Relaxed point defects in BiOS (I4/mmm)

Each is one defect in a periodic cell, named by the atoms that it adds and removes. Nearby atoms may have rearranged, and its site needn't be the most stable one. Unless it was free, the lattice is the bulk crystal's, which may come from another functional.

S in place of one Bi atom (Bi17O18S19, charge -5), loosely relaxed in r2SCAN+rVV10:
54
Lattice="-5.8726 -5.8726 -7.2889 -5.8726 5.8726 -7.2889 5.8726 -5.8726 -7.2889" pbc="T T T"
O -3.777 -5.877 -18.118
O -5.87 -3.783 -18.136
Bi -7.78 -3.96 -17.003
Bi -3.96 -3.96 -17.005
S -5.87 -5.872 -15.64
S -2.008 -5.872 -15.571
S -9.694 -2.037 -15.61
S -5.871 -2.001 -15.566
S -2.047 -2.033 -15.603
S -9.495 -2.226 -13.595
S -2.234 -2.218 -13.586
S -1.932 -5.877 -13.515
S -5.867 -1.926 -13.51
S 0.012 -0.012 -13.492
Bi 0.004 -7.95 -12.232
Bi 0.003 -3.788 -12.233
Bi -7.957 -0.003 -12.23
Bi -3.787 -0.003 -12.228
Bi -7.753 -3.989 -12.111
Bi -3.983 -3.985 -12.117
O 0.002 -5.877 -11.008
O -7.836 -1.972 -10.96
O -3.903 -1.973 -10.96
O -5.868 -0.002 -10.964
O -7.837 1.968 -10.964
O -3.902 1.968 -10.964
O -1.957 -7.841 -10.947
O 1.964 -7.841 -10.945
O -3.811 -5.874 -10.896
O -1.953 -3.908 -10.947
O 1.961 -3.908 -10.945
O -5.868 -3.817 -10.871
O 0.004 -2.087 -10.847
O -2.093 -0.004 -10.827
Bi -1.936 -5.875 -9.728
Bi 1.939 -5.875 -9.723
Bi -5.868 -1.936 -9.717
Bi -1.908 -1.917 -9.713
Bi 1.915 -1.918 -9.714
Bi -5.869 1.932 -9.723
S 0.003 -3.872 -8.282
S -3.827 -3.838 -8.314
S 3.831 -3.842 -8.307
S -3.855 0.001 -8.279
S -3.63 -3.662 -6.297
S 3.647 -3.67 -6.287
S 0.003 -0.004 -6.295
S 0.003 -3.963 -6.228
S -3.936 -0.006 -6.223
Bi -1.885 -1.891 -4.828
Bi 1.894 -1.894 -4.831
O 0.004 -2.065 -3.592
O -2.054 -0.003 -3.599
Bi 0.005 -0.005 -1.314

S in place of one Bi atom (Bi17O18S19, charge -2, atomic moments summing to 0.7 μB), loosely relaxed in r2SCAN+rVV10:
54
Lattice="-5.8726 -5.8726 -7.2889 -5.8726 5.8726 -7.2889 5.8726 -5.8726 -7.2889" pbc="T T T"
S -5.983 -5.608 -19.478
O -5.54 -4.266 -18.702
O -3.513 -5.969 -17.89
Bi -3.798 -3.986 -16.972
S -5.84 -1.992 -15.685
S -1.962 -2.015 -15.608
S -2.029 -5.856 -15.504
S -2.046 -9.619 -13.626
S -5.972 -1.99 -13.629
S -2.099 -2.046 -13.556
S -1.843 -5.825 -13.462
S -10.555 -0.645 -13.346
Bi 0.067 -7.76 -12.369
Bi -3.89 -7.838 -12.233
Bi -3.895 -3.958 -12.238
Bi -3.903 -0.066 -12.184
Bi -0.035 -3.789 -12.147
Bi -7.841 -0.015 -12.149
O -1.847 -7.906 -11.013
O 1.903 -7.854 -10.978
O 0.012 -5.798 -11.003
O -1.995 -3.919 -10.981
O 2.028 -3.93 -10.952
O -7.715 -2.052 -11.038
O -4.046 -2.066 -11.033
O -7.804 2.005 -10.957
O -3.936 1.972 -11.007
O -3.893 -5.906 -10.921
O -5.887 -4.034 -10.889
O -5.875 -0.014 -10.891
O 0.014 -2.155 -10.68
O -2.345 -0.098 -10.681
Bi -1.951 -6.001 -9.69
Bi 1.943 -5.909 -9.711
Bi -5.871 -2.037 -9.718
Bi -1.941 -1.991 -9.613
Bi 1.949 -2.029 -9.593
Bi -5.781 1.979 -9.63
Bi -2.121 1.986 -9.601
S -3.883 -3.994 -8.455
S 3.963 -4.037 -8.358
S 0.015 -0.08 -8.368
S -3.811 -0.007 -8.26
S -3.721 3.66 -8.317
S -0.01 -3.972 -8.229
S -3.725 -3.488 -6.487
S 0.009 -0.076 -6.306
S 0.004 -3.902 -6.176
S -4.009 0.11 -6.224
Bi -1.89 -1.952 -4.934
Bi -1.899 1.866 -4.878
O 0.022 -1.984 -3.617
O -1.925 -0.025 -3.606
Bi 0.08 -0.089 -2.283

S in place of one Bi atom (Bi17O18S19, charge -4, atomic moments summing to 0.6 μB), loosely relaxed in r2SCAN+rVV10:
54
Lattice="-5.8726 -5.8726 -7.2889 -5.8726 5.8726 -7.2889 5.8726 -5.8726 -7.2889" pbc="T T T"
S -5.94 -5.779 -20.826
O -3.783 -5.861 -18.144
O -5.874 -3.785 -18.14
Bi -7.773 -3.968 -17
Bi -3.957 -3.956 -17.008
S -5.879 -5.865 -15.631
S -2.004 -5.861 -15.583
S -5.869 -1.98 -15.558
S -2.013 -1.999 -15.625
S -9.795 -1.934 -15.574
S -2.228 -2.244 -13.61
S -1.925 -5.929 -13.528
S -9.621 -2.11 -13.537
S -5.889 -1.955 -13.502
Bi 0.046 -7.911 -12.206
Bi -0.019 -3.82 -12.233
Bi -7.928 0.016 -12.226
Bi -3.83 -0.042 -12.204
Bi -7.78 -3.964 -12.112
Bi -4 -4.009 -12.119
O 0.003 -5.882 -10.985
O -3.914 -1.981 -10.958
O -7.822 1.976 -10.966
O -1.947 -7.842 -10.932
O 1.973 -7.83 -10.938
O -3.83 -5.919 -10.907
O -1.967 -3.924 -10.947
O 1.961 -3.906 -10.933
O -5.877 -3.838 -10.856
O -0.017 -2.086 -10.876
O -7.834 -1.973 -10.947
O -5.861 -0.003 -10.939
O -3.904 1.956 -10.948
O -2.089 0.005 -10.833
Bi -1.938 -5.877 -9.714
Bi 1.935 -5.863 -9.705
Bi -5.883 -1.932 -9.698
Bi -1.917 -1.916 -9.72
Bi 1.877 -1.885 -9.734
Bi -5.867 1.933 -9.706
S -3.861 -3.867 -8.341
S -0.016 -3.879 -8.294
S 3.813 -3.832 -8.276
S -3.884 0.005 -8.269
S -3.582 -3.672 -6.329
S 0.024 -0.025 -6.283
S 0.061 -3.96 -6.24
S 3.907 -3.934 -6.239
S -3.901 0.008 -6.212
Bi -1.86 -1.872 -4.828
Bi 1.936 -1.936 -4.831
O 0.046 -2.044 -3.598
O -2.035 0.012 -3.588
Bi -0.025 0.024 -1.494

One O vacancy (Bi50O49S50, charge +2), relaxed in r2SCAN+rVV10:
149
Lattice="0 0 -14.5777 -9.7877 -9.7877 -7.2889 -9.7877 9.7877 -7.2889" pbc="T T T"
O -15.689 -1.932 -25.513
O -17.713 0.097 -25.514
O -15.639 1.957 -25.455
Bi -13.696 -1.956 -24.262
Bi -13.696 5.871 -24.262
Bi -13.622 1.957 -24.241
Bi -17.432 1.958 -24.102
S -11.739 -7.83 -22.902
S -15.684 -3.879 -22.898
S -11.737 -3.927 -22.901
S -15.668 0.03 -22.894
S -11.736 -0.013 -22.899
S -15.667 3.886 -22.894
S -11.736 3.929 -22.899
S -15.628 -3.939 -20.838
S -11.719 -3.924 -20.843
S -15.672 0.006 -20.835
S -11.758 0.007 -20.838
S -11.758 3.908 -20.838
S -11.719 7.838 -20.843
Bi -9.789 -5.684 -19.636
Bi -9.788 9.599 -19.636
Bi -13.702 -1.951 -19.474
Bi -9.788 -1.877 -19.495
Bi -13.703 1.958 -19.484
Bi -9.788 1.958 -19.483
Bi -9.788 5.792 -19.495
Bi -13.701 5.867 -19.474
O -9.79 -3.892 -18.281
O -9.79 7.808 -18.282
O -11.645 -5.973 -18.223
O -7.925 -5.969 -18.225
O -13.679 -3.941 -18.223
O -5.901 -3.94 -18.224
O -15.648 -1.967 -18.225
O -11.739 -1.95 -18.215
O -7.832 -1.95 -18.215
O -17.61 -0.008 -18.224
O -13.71 -0.004 -18.222
O -9.79 0.013 -18.208
O -5.87 -0.003 -18.222
O -15.657 1.957 -18.21
O -11.751 1.957 -18.213
O -7.821 1.958 -18.212
O -13.71 3.919 -18.222
O -9.79 3.902 -18.208
O -5.87 3.919 -18.222
O -11.738 5.865 -18.215
O -7.832 5.866 -18.215
Bi -11.723 -3.925 -16.956
Bi -7.852 -3.925 -16.956
Bi -11.723 7.841 -16.956
Bi -7.852 7.841 -16.956
Bi -15.66 0.003 -16.941
Bi -11.755 0.002 -16.934
Bi -7.82 0.002 -16.934
Bi -3.914 0.003 -16.941
Bi -15.66 3.912 -16.942
Bi -11.755 3.913 -16.934
Bi -7.82 3.913 -16.934
Bi -3.914 3.912 -16.941
S -9.787 -9.785 -15.61
S -9.786 -5.875 -15.61
S -13.677 -1.993 -15.61
S -9.787 -1.973 -15.628
S -5.896 -1.993 -15.609
S -17.621 -1.946 -15.613
S -1.949 -1.945 -15.613
S -13.72 1.958 -15.592
S -9.785 1.958 -15.61
S -5.852 1.958 -15.592
S -9.787 5.889 -15.628
S -9.789 -1.978 -13.566
S -9.789 5.893 -13.566
S -9.788 -9.783 -13.545
S -13.695 -5.877 -13.547
S -9.788 -5.877 -13.545
S -5.885 -5.879 -13.547
S -13.738 -1.933 -13.55
S -5.84 -1.934 -13.549
S -13.72 1.958 -13.531
S -9.789 1.958 -13.549
S -5.858 1.957 -13.53
S -1.957 1.957 -13.548
Bi -7.831 -7.83 -12.194
Bi -11.743 -3.915 -12.218
Bi -7.833 -3.916 -12.217
Bi -15.671 0.023 -12.202
Bi -11.743 -0.01 -12.225
Bi -7.832 -0.011 -12.225
Bi -3.905 0.023 -12.202
Bi -15.671 3.893 -12.202
Bi -11.743 3.926 -12.225
Bi -7.832 3.926 -12.225
Bi -3.905 3.893 -12.202
Bi -7.833 7.831 -12.217
O -9.786 -3.917 -10.951
O -11.734 1.958 -10.951
O -7.846 1.958 -10.951
O -9.786 7.832 -10.951
O -9.786 -7.83 -10.936
O -11.757 -5.864 -10.934
O -7.822 -5.864 -10.935
O -13.711 -3.905 -10.935
O -5.86 -3.906 -10.936
O -11.751 -1.964 -10.937
O -7.829 -1.963 -10.936
O -3.892 -1.931 -10.934
O -13.693 0.004 -10.944
O -9.786 -0.008 -10.946
O -5.879 0.004 -10.944
O -1.857 0.101 -10.935
O -3.943 1.958 -10.876
O -13.693 3.911 -10.944
O -9.786 3.923 -10.947
O -5.879 3.911 -10.944
O -11.751 5.879 -10.937
O -7.829 5.879 -10.936
Bi -9.787 -9.785 -9.677
Bi -9.787 -5.875 -9.677
Bi -9.788 -1.959 -9.676
Bi -5.879 -1.957 -9.683
Bi -9.788 1.957 -9.676
Bi -5.955 1.957 -9.663
Bi -9.788 5.874 -9.676
Bi -5.879 5.872 -9.683
Bi -2.148 1.958 -9.522
S -7.832 -7.83 -8.325
S -7.834 -3.926 -8.324
S -3.889 -3.879 -8.321
S -7.839 -0.014 -8.321
S -3.908 0.026 -8.316
S -7.839 3.929 -8.321
S -3.908 3.89 -8.316
S -7.833 -7.83 -6.26
S -7.859 -3.922 -6.265
S -3.951 -3.939 -6.261
S -7.819 0.008 -6.26
S -3.907 0.005 -6.258
S -7.82 3.907 -6.26
S -7.859 7.838 -6.265
Bi -5.873 -1.951 -4.898
Bi -1.955 -1.957 -4.929
Bi -5.873 1.958 -4.904
Bi -1.956 1.958 -4.904
Bi -5.873 5.867 -4.898
O -3.923 -1.967 -3.646
O -1.969 -0.008 -3.645
O -3.913 1.958 -3.631
